Relaxed point defects in CaYGaGeO6 (I41/a)

Each is one defect in a periodic cell, named by the atoms that it adds and removes. Nearby atoms may have rearranged, and its site needn't be the most stable one. Unless it was free, the lattice is the bulk crystal's, which may come from another functional.

One interstitial H atom (Ca8Ga8Ge8HO48Y8, charge -1), loosely relaxed in r2SCAN+rVV10:
81
Lattice="6.2418 -6.2418 6.2546 6.2418 6.2418 6.2546 -6.2418 -6.2418 6.2546" pbc="T T T"
O 0.48 -0.632 1.826
Ge 1.559 0.114 3.034
O -1.125 -2.327 3.415
O 2.626 -1.073 3.799
Ga -0.018 -3.116 4.673
O 3.926 -3.524 5.175
O 4.318 0.473 5.62
O 5.679 4.42 5.896
O -0.839 -4.184 5.953
O 0.788 -2.05 5.955
Y -0.038 -6.198 6.24
Ca -3.207 -4.674 6.298
Ge 3.23 -4.69 6.332
Ca 3.191 -1.542 6.321
Y 0.004 -0.024 6.258
Ga 6.166 0.048 6.263
Ge 3.076 1.649 6.335
O 5.636 -1.826 6.593
O -2.086 -6.706 6.944
O 4.39 -5.873 6.972
O 2.05 0.314 7.016
O 4.196 2.714 7.305
O 2.481 -3.619 7.541
O -2.526 -2.633 7.534
Ga 6.211 -3.115 7.817
Y 6.293 3.162 7.78
Y -0.008 -3.12 7.85
O 5.801 0.606 8.119
O 0.369 -5.423 8.313
O -0.42 -0.834 8.316
O -3.527 -4.948 8.649
O 2.55 -7.332 8.664
O 3.521 -1.33 8.686
O 7.493 -2.538 9.036
O -1.043 -8.586 9.053
O 4.956 -3.727 9.056
Ca 4.651 -6.217 9.311
Ge 4.682 -0.135 9.282
Ca 7.802 -0.062 9.286
Y 3.099 3.067 9.256
Ga 3.116 -3.146 9.379
Ga 9.337 -3.127 9.377
Ca -1.603 -6.131 9.518
Ge 1.525 -6.133 9.468
Ca 1.558 -0.094 9.455
O -1.288 -3.683 9.689
O 1.272 -2.57 9.704
O 7.36 2.353 9.675
O 3.618 1.049 10.05
O 2.728 -4.981 10.082
O 9.715 -1.298 10.09
O 6.628 -5.463 10.451
O 5.839 -0.807 10.453
O 0.427 -6.846 10.679
Ga -0.022 -3.127 10.946
Y 6.25 -3.118 10.915
Y -0.005 -9.336 10.992
O 8.71 -3.611 11.177
O 3.751 -2.655 11.219
O 2.327 -8.952 11.378
O 4.182 -6.74 11.808
O 1.824 -0.386 11.789
O 8.288 0.505 11.8
O 0.6 -4.388 12.172
Ca 3.062 -4.703 12.429
Ge 3.013 -1.551 12.409
Ca 9.387 -1.581 12.427
Ga 12.465 0.005 12.495
Ge 2.983 -7.8 12.567
O 6.913 -1.942 12.737
O 0.555 -10.632 12.831
O 5.504 -4.235 12.812
O 1.808 -6.626 13.187
H 8.226 -3.626 13.46
O 2.35 -2.722 13.574
Ga 6.38 -3.156 14.065
O 3.613 -5.197 14.913
O 7.28 -3.996 15.505
Y 3.172 -3.123 15.613
Ge 4.658 -6.376 15.723
O 5.705 -5.627 16.94
